Cubic Tl2WBr6 from first principles

The starting structure is a guess, made by putting other elements into another crystal's structure, and relaxing or resizing it with learned potentials.

How was it computed?
r2SCAN: meta-GGA DFT (our DFT code), gave the structure
HSE06: hybrid DFT (our DFT code), relaxed for itself
PBEsol: plane-wave DFT (our DFT code), relaxed for itself
r2SCAN+SOC: meta-GGA DFT (our DFT code), relaxed for itself

Computing times, on virtual CPUs of a shared AMD EPYC server
Method | k-points | One run
r2SCAN (our DFT code) | 5×5×5 | 21 s on 1 CPU
r2SCAN (VASP) | 5×5×5 | not given
PBEsol (our DFT code) | 5×5×5 | 12 s on 1 CPU
r2SCAN+SOC (our DFT code) | 5×5×5 | 46 s on 1 CPU
HSE06 (our DFT code) | 5×5×5 | 31 s on 4 CPUs
One run is the wall time to compute the 9-atom cell from scratch, at fixed geometry with those k-points, plus any analysis of its bands, orbitals and charges, which differs between methods.

A machine-learned potential finds that this structure, once disturbed, distorts and gains at least 16 meV per atom. The formation energy's elemental references include the Br2 molecule. HSE06 tends to make a metal's bands too wide and its moments too large, so a GGA is often nearer to measurement. The density of states is a broadened average over interpolated bands, and can be 20% or more from the value at the Fermi level itself.

Where are the atoms?
{"space_group": "Fm-3m (No. 225)", "abc_angstrom": [10.339, 10.339, 10.339], "angles": [90, 90, 90], "sites": [["Br", "24e", 0, 0, 0.2433], ["W", "4a", 0, 0, 0], ["Tl", "8c", 0.25, 0.25, 0.25]]}

What does the calculation predict?
Property | r2SCAN | HSE06 | PBEsol | r2SCAN+SOC
Formation energy (eV/atom) | −0.830 | −0.657 | −0.716 | −0.794
Volume per atom (Å³) | 30.70 | 31.60 | 28.89 | 30.78
Bulk modulus (GPa) | n/a | n/a | 21 | n/a
Density of states at E_F (states/eV per atom) | 1.12 | 1.06 | 0.99 | 0.97
Shear modulus (GPa) | n/a | n/a | 9 | n/a
Debye temperature from elasticity (K) | n/a | n/a | 125 | n/a

It has no band gap in r2SCAN, and the states at the Fermi level are mainly W d. It has none in HSE06 either. The hybrid HSE12s in our DFT code has no result, as its electronic state failed the program's own checks.

What is known of its stability?
At 0 K, PBEsol finds a vibration that is very soft or unstable.